Relaxed structures from a DFT study of an O vacancy near the interface of amorphous SiO2 on amorphous InGaZnO4

They can include metastable forms and reference structures, such as a clean host or a free molecule. Learned potentials proposed many of the starting structures, and made any amorphous part.

A reaction's end (Ga20H2In20O149Si35Zn20, charge +2), relaxed in r2SCAN:
246
Lattice="11 0 0 0 11 0 0 0 26.3236" pbc="T T T"
O 6.898 4.544 0.001
Si 9.348 10.104 0.12
O 4.744 10.275 0.132
O 7.654 9.973 0.211
O 6.739 1.891 0.425
O 9.8 0.558 0.531
O 1.575 7.463 0.525
Zn 8.851 2.15 0.575
O 4.67 3.746 0.6
Zn 0.462 5.786 0.567
Ga 6.297 0.153 0.745
O 2.164 2.492 0.747
O 2.083 10.389 0.829
In 5.425 5.802 0.921
O 9.553 6.017 0.996
O 6.628 7.499 1.17
O 10.041 9.035 1.166
In 8.633 7.594 1.844
Zn 3.032 3.873 1.948
Ga 0.942 8.741 1.862
In 1.901 0.989 2.19
O 9.112 3.184 2.197
O 1.098 4.732 2.196
O 6.064 10.803 2.522
O 4.309 5.414 2.687
Zn 4.63 9.391 2.663
O 2.754 8.463 2.827
Ga 10.747 3.598 2.857
O 0.02 7.505 3.091
O 6.044 2.822 3.221
O 0.753 10.261 3.169
O 0.572 2.057 3.446
Zn 7.893 2.429 3.429
O 3.507 10.952 3.354
O 3.233 2.576 3.471
O 8.181 8.544 3.649
Zn 3.694 7.001 3.742
Ga 5.538 4.491 3.773
O 6.993 5.619 3.882
Zn 0.846 5.926 3.856
Zn 7.419 10.282 3.862
In 5.043 1.202 4.051
Ga 2.275 9.812 4.144
O 8.577 0.814 4.263
O 5.15 8.248 4.277
O 10.382 4.544 4.478
In 10.671 0.581 4.667
Zn 6.848 7.417 4.796
In 9.971 8.166 4.772
O 2.435 6.143 4.964
Ga 2.542 2.195 5.124
In 8.404 4.927 5.279
O 6.191 10.899 5.317
O 1.766 0.565 5.487
O 4.793 4.56 5.476
O 7.308 3.145 5.649
O 2.657 9.013 5.716
O 8.572 6.937 5.825
O 10.47 9.84 5.795
O 4.218 1.896 6.022
Zn 5.05 9.345 5.989
O 0.201 6.992 6.101
Zn 10.794 3.642 6.238
O 10.154 1.834 6.316
O 1.85 3.562 6.285
Ga 3.2 5.008 6.281
In 7.941 1.181 6.375
Ga 1.914 7.519 6.505
Ga 5.661 3.417 6.694
O 6.154 7.957 7.004
O 9.376 4.738 7.243
In 2.035 10.461 7.295
O 3.224 6.479 7.421
Ga 9.96 6.591 7.461
O 4.2 10.131 7.634
O 8.08 10.497 7.649
O 6.143 1.803 7.655
Zn 9.984 9.812 7.675
Ga 4.525 0.945 7.801
O 6.404 4.793 7.852
O 3.88 3.95 7.996
Ga 7.477 8.764 8.005
Ga 2.273 3.057 8.145
Zn 5.227 6.628 8.092
O 1.588 8.56 8.168
Zn 10.407 1.622 8.338
O 9.199 8.078 8.282
O 8.548 2.157 8.401
O 2.784 1.333 8.498
O 0.351 10.948 8.451
Ga 8.007 3.972 8.572
O 0.355 6.054 8.675
O 0.59 3.192 8.86
Ga 6.957 1.349 9.391
In 2.148 6.945 9.426
Zn 5.224 4.201 9.598
O 5.11 0.627 9.719
Ga 10.763 4.652 9.687
O 4.25 7.441 9.737
O 6.814 8.943 9.734
O 8.936 4.947 9.877
In 4.763 9.525 9.854
O 6.823 3.164 9.967
Zn 0.912 9.662 10.01
H 2.838 5.421 10.271
O 6.181 5.862 10.553
O 2.843 10.1 10.74
In 3.132 1.146 10.833
O 3.859 3.192 10.798
O 10.301 10.349 10.831
O 7.721 0.62 10.892
In 8.365 9.576 11.024
O 1.328 8.025 11.089
Ga 7.921 5.772 11.24
O 0.503 4.99 11.34
O 9.788 2.56 11.377
H 4.589 2.994 11.497
Zn 2.37 4.322 11.482
Ga 4.939 6.833 11.455
O 8.876 7.291 11.686
Ga 10.59 0.936 11.764
O 1.309 1.699 11.817
In 7.775 2.578 11.853
O 4.827 8.597 12.067
O 5.716 2.499 12.369
In 0.124 6.936 12.377
Zn 10.538 3.876 12.633
O 7.659 4.583 12.626
In 2.693 9.003 12.755
O 4.475 5.691 12.914
O 3.592 1.083 12.973
O 7.619 9.493 12.982
O 9.928 0.129 13.358
O 2.385 4.213 13.416
O 2.184 6.923 13.371
Si 5.06 1.514 13.541
Zn 8.512 7.864 13.612
O 10.41 8.46 13.649
Ga 5.771 9.243 13.612
O 5.932 0.158 13.688
O 10.226 5.546 13.66
O 1.354 10.273 13.716
Zn 7.923 0.21 13.893
In 1.893 2.01 13.928
In 5.998 4.183 13.927
Si 3.07 5.643 13.863
O 8.193 2.124 14.043
O 10.847 2.689 14.111
Si 10.819 9.961 14.105
O 6.53 7.667 14.338
O 4.051 9.239 14.516
O 5.003 2.549 14.751
Si 9.471 2.577 14.98
Si 9.74 5.496 15.205
O 3.468 5.65 15.423
O 8.601 6.68 15.374
O 9.092 4.058 15.529
O 6.342 5.271 15.553
Si 6.939 6.728 15.609
O 10.337 10.075 15.662
O 2.108 2.047 15.903
Si 4.015 9.71 16.096
O 9.725 1.583 16.218
O 10.995 5.767 16.154
O 5.372 10.574 16.272
O 7.881 10.809 16.417
O 2.708 10.555 16.478
Si 9.493 0.04 16.647
O 4.394 3.753 17.038
Si 3.589 5.126 16.976
O 6.595 7.445 17.003
Si 2.439 1.05 17.102
O 4.156 8.477 17.111
Si 6.495 0.194 17.238
O 6.283 1.79 17.37
O 2.08 4.963 17.553
Si 0.571 5.536 17.64
Si 4.942 2.543 17.931
O 4.436 6.122 17.938
Si 5.219 7.524 17.873
O 3.755 1.444 17.982
O 1.214 1 18.151
O 9.902 10.777 18.171
O 0.582 7.006 18.314
O 10.597 4.55 18.482
O 6.473 10.538 18.716
Si 10.904 0.737 19.032
O 10.043 2.083 19.296
O 5.725 8.089 19.311
O 5.347 3.106 19.402
O 2.615 8.092 19.641
Si 10.339 3.591 19.763
Si 1.16 7.385 19.761
Si 5.866 9.613 19.898
O 4.342 9.977 20.327
O 0.313 0.047 20.422
O 3.125 4.034 20.414
O 0.171 8.414 20.519
O 1.326 6.031 20.618
O 0.661 3.508 20.677
Si 4.706 3.872 20.657
O 9.126 4.153 20.709
O 5.268 5.385 20.863
Si 3.341 8.84 20.89
Si 1.778 4.567 21.1
Si 0.62 9.754 21.326
O 6.723 9.769 21.253
O 2.187 9.603 21.727
O 4.076 7.688 21.782
O 4.965 3.037 22.02
Si 5.028 6.416 22.085
Si 8.836 3.982 22.29
O 7.544 3.06 22.548
O 6.498 6.957 22.452
O 1.945 4.661 22.702
O 10.819 9.878 22.704
O 6.066 0.848 22.846
Si 6.741 10.378 22.775
O 8.917 8.06 22.88
Si 6.109 2.444 22.987
O 10.173 3.419 23.007
O 8.569 5.419 23.074
O 8.317 10.623 23.11
Si 7.874 6.898 23.247
O 4.388 5.56 23.341
Si 9.441 9.514 23.412
Si 2.943 5.033 23.898
O 6.066 9.4 23.856
O 5.778 2.875 24.527
Si 10.587 3.421 24.574
O 2.367 6.316 24.729
O 0.752 2.331 24.835
O 2.991 3.68 24.818
O 7.595 6.943 24.862
O 9.728 9.49 24.999
O 2.848 9.065 25.087
O 3.002 0.899 25.169
O 10.92 4.908 25.183
O 9.146 3.154 25.32
Si 2.259 2.353 25.441
In 8.723 5.258 25.609
In 6.188 8.456 25.63
Si 2.767 7.546 25.701
Si 3.154 10.444 25.917
Si 5.963 3.207 26.093
O 4.322 7.261 26.182

A reaction's end (Ga20H2In20O149Si35Zn20, charge +2), relaxed in r2SCAN:
246
Lattice="11 0 0 0 11 0 0 0 26.3236" pbc="T T T"
Si 9.316 10.116 0.108
O 4.729 10.292 0.121
O 7.625 9.994 0.213
O 6.722 1.907 0.427
O 9.782 0.574 0.475
Zn 0.471 5.807 0.539
O 1.561 7.494 0.526
Zn 8.836 2.161 0.566
O 4.656 3.767 0.581
Ga 6.266 0.173 0.75
O 2.153 2.538 0.737
O 2.064 10.434 0.84
In 5.413 5.809 0.911
O 9.568 6.039 0.985
O 6.649 7.481 1.147
O 10.016 9.064 1.163
In 8.643 7.593 1.863
Ga 0.904 8.78 1.864
Zn 3.009 3.9 1.965
O 9.037 3.278 2.129
In 1.867 1.051 2.193
O 1.068 4.779 2.187
O 6.022 10.829 2.523
O 4.286 5.444 2.674
Zn 4.588 9.43 2.677
Ga 10.664 3.679 2.823
O 2.695 8.501 2.835
O 10.945 7.563 3.104
O 5.96 2.872 3.189
O 0.69 10.291 3.18
O 0.441 2.093 3.336
O 3.48 10.98 3.35
Zn 7.822 2.548 3.377
O 3.14 2.567 3.453
O 8.121 8.574 3.632
Zn 3.656 7.023 3.705
Ga 5.518 4.542 3.797
Zn 0.786 5.971 3.823
Zn 7.402 10.334 3.84
O 6.981 5.66 3.91
In 5.003 1.243 4.055
Ga 2.228 9.876 4.132
O 8.496 0.918 4.19
O 5.099 8.273 4.281
O 10.289 4.645 4.43
In 10.587 0.669 4.616
Zn 6.809 7.452 4.775
In 9.902 8.261 4.778
O 2.369 6.239 4.951
Ga 2.484 2.253 5.154
O 6.185 10.921 5.322
O 1.652 0.616 5.449
In 8.339 4.981 5.394
O 4.721 4.619 5.455
O 7.228 3.206 5.613
O 2.6 9.122 5.725
O 10.069 10.014 5.791
O 8.532 7.016 5.876
O 4.15 1.855 5.983
Zn 5.029 9.356 5.986
O 1.764 3.65 6.136
O 0.15 7.183 6.138
Zn 10.818 3.751 6.172
In 7.894 1.264 6.299
O 10.077 1.953 6.251
Ga 3.083 4.999 6.267
Ga 1.906 7.576 6.395
Ga 5.574 3.533 6.761
O 6.084 7.972 7.056
O 9.467 4.833 7.28
In 1.985 10.607 7.286
O 3.09 6.527 7.416
Ga 9.911 6.716 7.462
O 6.105 1.869 7.606
O 4.191 10.125 7.633
Ga 4.531 0.944 7.727
O 6.521 4.914 7.711
Zn 9.873 9.992 7.714
O 3.882 4.05 7.813
O 7.838 10.672 7.86
Ga 7.393 8.81 8.03
Zn 5.277 6.454 8.093
Zn 10.456 1.828 8.24
O 1.536 8.755 8.187
O 9.152 8.232 8.299
O 8.55 2.24 8.375
O 0.266 0.092 8.451
O 2.818 1.319 8.475
Ga 2.541 3.136 8.633
Ga 7.872 3.984 8.622
O 0.303 6.241 8.759
O 0.702 3.303 8.906
Ga 7.05 1.159 9.19
In 2.146 7.123 9.291
Ga 10.73 4.736 9.602
O 5.154 0.571 9.7
O 4.261 7.301 9.727
O 6.78 8.809 9.791
In 4.752 9.466 9.781
O 6.747 3.057 9.938
O 8.901 4.902 9.886
Zn 0.941 9.692 9.965
H 2.947 5.28 10.387
O 3.34 3.211 10.452
O 7.77 0.48 10.769
In 3.297 1.096 10.848
O 6.225 5.683 10.798
O 2.871 10.08 10.75
Zn 5.224 3.844 10.881
H 2.497 5.643 10.872
O 10.368 10.225 10.92
In 8.406 9.451 10.992
O 1.407 7.982 11.094
O 0.373 4.934 11.342
Ga 7.992 5.688 11.324
O 9.824 2.425 11.382
Ga 4.964 6.811 11.467
Zn 1.771 3.605 11.623
In 7.797 2.38 11.654
O 8.924 7.229 11.718
Ga 10.635 0.84 11.788
O 1.352 1.632 11.856
O 4.833 8.575 12.032
O 5.808 2.571 12.395
In 0.192 6.882 12.384
Zn 10.153 3.921 12.637
O 8.017 4.339 12.631
O 4.326 5.599 12.696
In 2.706 8.918 12.749
O 3.632 1.186 12.993
O 7.687 9.45 12.982
O 9.965 0.124 13.428
O 2.338 4.076 13.428
O 2.15 6.842 13.402
O 5.981 0.135 13.499
Si 5.132 1.52 13.506
Ga 5.808 9.217 13.537
Zn 8.58 7.839 13.629
O 10.252 5.572 13.72
O 10.469 8.436 13.659
O 1.4 10.26 13.718
Si 3.066 5.514 13.765
Zn 7.954 0.139 13.933
In 1.892 1.953 14.02
O 10.852 2.723 14.088
Si 10.871 9.93 14.13
O 8.217 2.068 14.197
O 6.542 7.617 14.262
In 6.741 3.705 14.358
O 4.103 9.242 14.476
O 5.255 2.363 14.845
Si 9.572 2.536 15.043
Si 9.755 5.498 15.243
O 3.496 5.554 15.331
O 8.597 6.66 15.393
O 9.058 4.035 15.518
O 6.343 5.25 15.513
Si 6.924 6.715 15.559
O 10.408 10.041 15.696
O 2.088 2.064 15.989
Si 4.074 9.723 16.052
O 10.993 5.715 16.2
O 5.452 10.57 16.206
O 9.863 1.562 16.278
O 2.775 10.588 16.418
O 7.952 10.834 16.394
Si 9.567 0.011 16.676
Si 3.622 5.084 16.889
O 6.575 7.457 16.933
O 4.445 3.716 17.01
Si 2.477 1.027 17.142
O 4.171 8.514 17.097
Si 6.545 0.182 17.217
O 6.337 1.778 17.392
O 2.124 4.925 17.509
Si 0.626 5.5 17.664
O 4.447 6.114 17.842
Si 5.215 7.521 17.832
Si 4.982 2.53 17.941
O 3.805 1.419 18
O 1.276 0.894 18.209
O 9.934 10.736 18.204
O 0.631 6.983 18.307
O 10.655 4.514 18.506
O 6.51 10.491 18.674
Si 10.938 0.693 19.072
O 10.092 2.054 19.288
O 5.74 8.059 19.273
O 5.377 3.113 19.4
O 2.647 8.077 19.633
Si 10.371 3.558 19.785
Si 1.197 7.366 19.759
Si 5.891 9.583 19.867
O 4.369 9.964 20.285
O 3.133 3.987 20.408
O 0.298 0.026 20.48
O 0.211 8.391 20.524
O 1.356 5.998 20.59
O 0.68 3.477 20.713
Si 4.715 3.86 20.66
O 9.137 4.115 20.696
O 5.249 5.381 20.857
Si 3.371 8.838 20.876
Si 1.801 4.544 21.107
O 6.741 9.748 21.222
Si 0.647 9.722 21.356
O 2.224 9.605 21.715
O 4.101 7.694 21.776
O 4.978 3.023 22.016
Si 5.04 6.414 22.084
Si 8.841 3.969 22.284
O 6.516 6.948 22.42
O 7.551 3.046 22.54
O 1.969 4.687 22.699
O 10.868 9.814 22.747
Si 6.774 10.364 22.747
O 6.09 0.83 22.822
O 8.93 8.043 22.854
Si 6.12 2.426 22.985
O 10.18 3.415 22.997
O 8.574 5.411 23.042
O 8.358 10.613 23.044
Si 7.884 6.886 23.23
O 4.404 5.574 23.349
Si 9.452 9.489 23.404
O 6.119 9.384 23.836
Si 2.955 5.058 23.906
O 5.777 2.855 24.518
Si 10.586 3.433 24.567
O 2.374 6.341 24.732
O 0.754 2.349 24.823
O 2.997 3.699 24.809
O 7.599 6.936 24.84
O 9.676 9.466 24.996
O 2.826 9.095 25.095
O 2.996 0.924 25.171
O 10.919 4.925 25.165
O 9.143 3.169 25.306
Si 2.257 2.38 25.439
In 8.718 5.264 25.623
In 6.202 8.463 25.629
Si 2.76 7.577 25.71
Si 3.136 10.473 25.928
Si 5.949 3.216 26.084
O 4.316 7.294 26.189
O 6.882 4.555 26.296

A reaction's end (Ga20H2In20O149Si35Zn20, charge +2), relaxed in r2SCAN:
246
Lattice="11 0 0 0 11 0 0 0 26.3236" pbc="T T T"
Si 9.332 10.1 0.121
O 4.738 10.274 0.115
O 7.639 9.97 0.208
O 6.734 1.891 0.422
O 9.784 0.556 0.519
O 1.559 7.468 0.509
Zn 8.849 2.155 0.571
O 4.662 3.742 0.583
Zn 0.453 5.786 0.564
Ga 6.286 0.154 0.734
O 2.159 2.507 0.73
O 2.071 10.405 0.811
In 5.41 5.795 0.901
O 9.544 6.02 0.983
O 6.613 7.491 1.161
O 10.021 9.034 1.17
In 8.615 7.586 1.836
Ga 0.923 8.736 1.855
Zn 3.016 3.872 1.952
In 1.871 1.004 2.173
O 9.071 3.229 2.171
O 1.073 4.736 2.198
O 6.051 10.803 2.509
Zn 4.612 9.388 2.635
O 4.304 5.409 2.673
O 2.734 8.461 2.81
Ga 10.706 3.614 2.854
O 0.002 7.492 3.081
O 0.725 10.248 3.147
O 6.017 2.834 3.205
O 3.496 10.95 3.307
O 0.485 2.037 3.374
Zn 7.866 2.448 3.396
O 3.166 2.566 3.458
O 8.167 8.55 3.638
Zn 3.681 6.996 3.708
Ga 5.537 4.504 3.778
O 7.001 5.618 3.894
Zn 0.819 5.914 3.859
Zn 7.4 10.286 3.851
In 5.02 1.203 4.013
Ga 2.258 9.832 4.113
O 8.537 0.834 4.242
O 5.141 8.238 4.246
O 10.367 4.529 4.504
In 10.627 0.601 4.643
In 9.962 8.18 4.749
Zn 6.842 7.415 4.774
O 2.423 6.161 4.954
Ga 2.528 2.204 5.147
In 8.4 4.932 5.321
O 6.174 10.897 5.307
O 1.72 0.565 5.413
O 4.759 4.583 5.459
O 7.271 3.174 5.661
O 2.675 9.038 5.686
O 8.575 6.96 5.829
O 10.457 9.854 5.777
O 4.217 1.854 5.942
Zn 5.03 9.33 5.95
O 0.197 7.011 6.087
O 10.083 1.837 6.319
O 1.837 3.547 6.295
Zn 10.82 3.633 6.301
Ga 3.133 4.954 6.263
In 7.894 1.21 6.354
Ga 1.925 7.526 6.427
Ga 5.634 3.494 6.731
O 6.139 7.952 6.984
In 1.97 10.503 7.236
O 9.397 4.783 7.288
O 3.155 6.435 7.424
Ga 9.964 6.628 7.445
O 6.1 1.823 7.636
Zn 9.965 9.832 7.648
O 4.237 10.083 7.629
O 8.058 10.517 7.636
Ga 4.503 0.913 7.667
O 6.449 4.92 7.774
O 3.95 3.907 7.893
Ga 7.471 8.775 7.941
Zn 5.197 6.538 7.976
O 1.55 8.619 8.085
O 2.757 1.233 8.289
Zn 10.332 1.647 8.339
O 9.188 8.098 8.287
O 8.479 2.256 8.445
Ga 2.356 3.017 8.404
O 0.291 10.971 8.464
Ga 7.941 4.076 8.598
O 0.39 6.106 8.702
O 0.536 3.215 8.777
In 2.142 7.08 9.337
Ga 6.878 1.451 9.365
Ga 10.773 4.667 9.648
O 5.077 0.645 9.713
O 4.232 7.43 9.657
O 6.838 8.933 9.725
Zn 4.884 3.979 9.785
In 4.726 9.52 9.779
O 8.953 4.949 9.926
O 6.663 3.29 9.951
Zn 0.925 9.756 10.019
O 3.113 3.113 10.233
H 6.744 7.514 10.315
H 4.238 5.28 10.627
O 6.58 6.595 10.724
O 2.838 10.132 10.741
O 7.692 0.694 10.826
In 3.257 1.138 10.897
O 10.342 10.421 10.901
In 8.397 9.704 10.979
O 1.389 8.045 11.065
O 0.554 4.988 11.305
O 9.763 2.579 11.432
Ga 8.156 5.843 11.37
Ga 4.841 6.677 11.427
Zn 2.015 3.752 11.647
O 9.14 7.334 11.74
In 7.721 2.606 11.835
Ga 10.594 0.987 11.871
O 1.322 1.743 11.917
O 4.775 8.516 12.033
O 5.694 2.496 12.348
In 0.225 6.935 12.397
O 7.625 4.605 12.591
Zn 10.469 3.902 12.662
In 2.731 9.005 12.759
O 7.651 9.493 12.906
O 3.604 1.06 13.007
O 4.572 5.693 13.064
O 2.239 6.874 13.336
O 9.936 0.111 13.43
Si 5.096 1.501 13.521
O 2.443 4.14 13.466
Ga 5.785 9.191 13.535
O 5.945 0.117 13.633
Zn 8.615 7.943 13.628
O 10.258 5.542 13.662
O 10.535 8.456 13.737
O 1.402 10.339 13.739
Zn 7.911 0.196 13.936
In 5.967 4.165 13.939
Si 3.106 5.588 13.876
In 1.889 1.869 14.048
O 8.206 2.119 14.041
O 10.858 2.671 14.119
Si 10.879 9.973 14.167
O 6.632 7.715 14.344
O 4.082 9.219 14.502
O 5.062 2.485 14.775
Si 9.476 2.571 14.989
Si 9.778 5.492 15.215
O 8.66 6.689 15.382
O 9.11 4.061 15.523
O 6.394 5.28 15.529
O 3.434 5.625 15.456
Si 6.995 6.734 15.598
O 10.423 10.1 15.727
O 2.08 2.024 16.008
O 0.05 5.738 16.145
Si 4.061 9.692 16.082
O 9.735 1.596 16.241
O 5.407 10.573 16.247
O 7.913 10.806 16.384
O 2.755 10.537 16.477
Si 9.519 0.052 16.672
O 4.401 3.726 17.043
Si 3.598 5.105 16.999
O 6.64 7.427 17.003
O 4.21 8.46 17.095
Si 6.524 0.182 17.223
Si 2.465 0.998 17.171
O 6.311 1.776 17.378
O 2.1 4.95 17.61
Si 0.594 5.534 17.65
Si 4.968 2.526 17.942
O 4.47 6.104 17.936
Si 5.261 7.501 17.867
O 3.791 1.413 18.02
O 1.256 0.889 18.233
O 9.882 10.787 18.205
O 0.596 7.018 18.297
O 10.594 4.568 18.482
O 6.514 10.505 18.69
Si 10.902 0.72 19.076
O 10.075 2.094 19.28
O 5.755 8.069 19.307
O 5.376 3.104 19.404
O 2.633 8.112 19.612
Si 1.184 7.395 19.741
Si 10.347 3.603 19.76
Si 5.899 9.597 19.882
O 4.376 9.975 20.3
O 3.137 4.008 20.405
O 0.246 0.05 20.491
O 0.196 8.414 20.514
O 1.368 6.036 20.584
O 0.669 3.524 20.671
Si 4.718 3.864 20.657
O 9.127 4.15 20.702
O 5.265 5.381 20.858
Si 3.361 8.852 20.865
Si 1.798 4.571 21.084
O 6.753 9.762 21.237
Si 0.631 9.743 21.346
O 2.212 9.628 21.697
O 4.081 7.693 21.761
O 4.974 3.029 22.018
Si 5.03 6.42 22.075
Si 8.839 3.979 22.285
O 6.502 6.959 22.432
O 7.551 3.053 22.54
O 1.956 4.679 22.683
O 10.865 9.815 22.747
O 6.092 0.837 22.829
Si 6.774 10.371 22.759
O 8.922 8.046 22.876
Si 6.12 2.433 22.981
O 10.179 3.423 22.997
O 8.563 5.413 23.068
O 8.354 10.615 23.081
Si 7.87 6.893 23.242
O 4.393 5.573 23.336
Si 9.457 9.492 23.417
O 6.101 9.395 23.841
Si 2.945 5.046 23.887
O 5.781 2.858 24.519
Si 10.589 3.421 24.566
O 2.362 6.327 24.713
O 0.755 2.332 24.818
O 2.992 3.689 24.8
O 7.583 6.936 24.854
O 9.709 9.471 25.007
O 2.839 9.073 25.075
O 3.006 0.909 25.156
O 10.919 4.907 25.178
O 9.146 3.15 25.308
Si 2.262 2.362 25.427
In 8.718 5.252 25.602
In 6.18 8.455 25.622
Si 2.755 7.555 25.691
Si 3.145 10.454 25.906
Si 5.958 3.202 26.084
O 4.309 7.267 26.174
O 6.89 4.542 26.307

A reaction's end (Ga20H2In20O149Si35Zn20, charge +2), relaxed in r2SCAN:
246
Lattice="11 0 0 0 11 0 0 0 26.3236" pbc="T T T"
O 6.917 4.527 0.002
Si 9.36 10.078 0.111
O 4.787 10.274 0.078
O 7.669 9.953 0.232
O 6.764 1.873 0.446
O 9.833 0.538 0.459
Zn 8.903 2.127 0.505
Zn 0.493 5.782 0.535
O 1.593 7.47 0.537
O 4.69 3.725 0.597
O 2.191 2.499 0.741
Ga 6.308 0.133 0.766
In 5.426 5.775 0.932
O 9.589 6.032 0.946
O 2.147 10.4 0.858
O 6.624 7.474 1.162
O 10.061 9.037 1.175
In 8.638 7.581 1.789
Ga 0.956 8.728 1.888
Zn 3.036 3.854 1.986
O 9.103 3.277 2.054
In 1.949 1.002 2.212
O 1.108 4.741 2.175
O 6.055 10.755 2.536
O 4.316 5.387 2.706
Zn 4.639 9.352 2.742
Ga 10.719 3.625 2.806
O 2.774 8.439 2.874
O 0.023 7.503 3.106
Zn 7.853 2.485 3.204
O 5.993 2.787 3.222
O 0.755 10.22 3.184
O 0.461 2.02 3.281
O 3.535 10.917 3.399
O 3.157 2.519 3.492
O 8.153 8.52 3.574
Ga 5.545 4.461 3.818
O 7.027 5.56 3.849
Zn 0.855 5.915 3.823
Zn 3.695 6.957 3.78
Zn 7.476 10.283 3.834
O 8.518 0.915 4.11
In 5.074 1.15 4.109
Ga 2.276 9.813 4.179
O 10.358 4.574 4.434
O 5.153 8.203 4.375
In 10.611 0.612 4.563
Zn 6.867 7.367 4.687
In 9.918 8.188 4.737
O 2.403 6.149 4.999
Ga 2.544 2.146 5.199
In 8.393 4.921 5.35
O 1.663 0.517 5.438
O 6.296 10.834 5.361
O 4.785 4.556 5.487
O 7.247 3.19 5.689
O 9.965 9.979 5.705
O 8.517 6.961 5.818
O 2.638 9.014 5.768
O 4.193 1.703 5.994
O 0.128 7.168 6.148
Zn 5.124 9.263 6.098
In 7.928 1.236 6.237
O 10.106 1.906 6.185
Zn 10.864 3.708 6.194
O 1.835 3.526 6.261
Ga 3.165 4.941 6.322
Ga 1.888 7.486 6.477
Ga 5.682 3.552 6.846
O 9.479 4.822 7.269
O 6.138 7.976 7.281
In 2.05 10.504 7.288
O 2.908 6.348 7.522
Ga 9.899 6.699 7.479
Zn 9.933 9.92 7.625
O 6.17 1.822 7.692
O 4.275 10.111 7.723
Ga 4.548 0.954 7.801
O 3.962 3.872 7.805
O 6.622 4.916 7.792
O 7.973 10.755 7.893
Ga 7.428 8.941 8.118
Zn 10.535 1.742 8.158
O 1.558 8.677 8.215
O 8.701 2.301 8.347
O 9.145 8.229 8.286
O 0.291 0.007 8.401
O 2.732 1.253 8.356
Ga 2.43 3.07 8.431
Ga 8.033 4.034 8.619
Zn 5.778 6.531 8.59
O 0.629 3.29 8.816
O 0.255 6.249 8.802
Ga 7.365 1.24 9.179
In 2.125 7.043 9.385
H 4.496 4.736 9.573
Ga 10.78 4.715 9.647
O 4.917 0.766 9.834
O 6.761 9.099 9.843
O 6.909 3.076 9.938
O 8.968 4.964 9.946
O 4.163 7.338 9.868
In 4.7 9.545 9.864
Zn 0.827 9.604 9.935
H 4.997 4.916 10.109
O 3.138 3.084 10.299
Zn 5.091 2.82 10.358
O 6.446 6.35 10.57
In 2.936 1.024 10.825
O 2.767 10.008 10.76
O 7.795 0.618 10.863
O 10.318 10.311 10.883
O 1.331 7.991 11.117
In 8.367 9.565 11.118
O 0.557 4.982 11.322
Ga 8.03 5.849 11.307
O 9.775 2.573 11.415
Ga 4.996 6.883 11.53
Zn 2.013 3.744 11.668
Ga 10.496 0.919 11.778
In 7.763 2.558 11.844
O 9.002 7.355 11.772
O 1.215 1.697 11.903
O 4.8 8.65 12.107
O 5.655 2.498 12.248
In 0.159 6.913 12.404
O 7.617 4.587 12.592
Zn 10.474 3.884 12.656
In 2.672 8.975 12.776
O 3.528 1.1 12.941
O 4.488 5.652 12.871
O 7.635 9.513 13.091
O 9.903 0.121 13.403
Si 5.012 1.535 13.449
O 2.201 6.893 13.385
O 2.39 4.149 13.476
O 5.89 0.183 13.623
Ga 5.752 9.261 13.637
O 10.208 5.534 13.66
Zn 8.579 7.918 13.69
O 10.509 8.464 13.727
Si 3.077 5.586 13.828
O 1.368 10.363 13.768
In 5.975 4.22 13.9
Zn 7.866 0.23 14.025
In 1.789 1.742 14.04
O 8.175 2.14 14.056
O 10.832 2.69 14.148
Si 10.83 9.986 14.153
O 6.487 7.648 14.328
O 4.019 9.243 14.537
O 5.03 2.561 14.667
Si 9.448 2.593 15.004
Si 9.733 5.504 15.214
O 3.527 5.62 15.383
O 8.601 6.702 15.359
O 9.075 4.077 15.547
O 6.377 5.252 15.552
Si 6.928 6.725 15.596
O 10.374 10.115 15.713
O 2.084 1.998 15.982
O 10.994 5.785 16.147
Si 4.011 9.688 16.121
O 9.696 1.609 16.252
O 5.376 10.556 16.251
O 7.88 10.815 16.373
O 2.711 10.524 16.54
Si 9.488 0.063 16.674
Si 3.613 5.101 16.939
O 4.391 3.709 17.018
O 6.609 7.439 16.996
O 4.175 8.455 17.126
Si 6.492 0.175 17.227
Si 2.434 1.008 17.185
O 6.275 1.767 17.366
O 2.097 4.962 17.505
Si 0.593 5.54 17.625
Si 4.944 2.528 17.945
O 4.465 6.087 17.91
Si 5.238 7.495 17.877
O 3.76 1.425 18.035
O 1.214 0.932 18.234
O 9.853 10.793 18.204
O 0.617 7.008 18.3
O 10.62 4.552 18.466
O 6.504 10.495 18.688
Si 10.87 0.726 19.084
O 10.04 2.097 19.299
O 5.747 8.057 19.313
O 5.371 3.112 19.397
O 2.647 8.098 19.625
Si 1.2 7.379 19.748
Si 10.35 3.607 19.756
Si 5.9 9.586 19.889
O 4.38 9.973 20.306
O 3.138 3.976 20.424
O 0.227 0.034 20.484
O 0.207 8.398 20.515
O 1.383 6.017 20.585
O 0.673 3.511 20.664
Si 4.722 3.859 20.665
O 9.139 4.177 20.696
O 5.244 5.386 20.852
Si 3.365 8.851 20.876
Si 1.801 4.553 21.097
O 6.763 9.755 21.234
Si 0.628 9.734 21.344
O 2.211 9.636 21.691
O 4.087 7.7 21.779
O 5.009 3.029 22.022
Si 5.028 6.418 22.08
Si 8.859 3.977 22.279
O 6.507 6.938 22.429
O 7.583 3.031 22.529
O 1.954 4.672 22.696
O 10.87 9.797 22.748
O 6.108 0.827 22.833
Si 6.788 10.359 22.762
O 8.923 8.028 22.858
Si 6.15 2.423 22.987
O 10.214 3.427 22.969
O 8.568 5.398 23.076
O 8.369 10.6 23.082
Si 7.872 6.879 23.245
O 4.391 5.568 23.337
Si 9.461 9.466 23.414
O 6.125 9.37 23.836
Si 2.948 5.042 23.9
O 5.824 2.846 24.529
Si 10.617 3.418 24.541
O 2.369 6.324 24.73
O 0.779 2.33 24.816
O 3.011 3.685 24.808
O 7.59 6.926 24.855
O 9.706 9.415 25.003
O 2.86 9.07 25.095
O 3.021 0.901 25.164
O 10.942 4.899 25.162
O 9.16 3.143 25.254
Si 2.282 2.356 25.44
In 8.734 5.234 25.596
In 6.184 8.447 25.63
Si 2.779 7.551 25.709
Si 3.184 10.451 25.92
Si 5.988 3.187 26.099
O 4.331 7.247 26.18
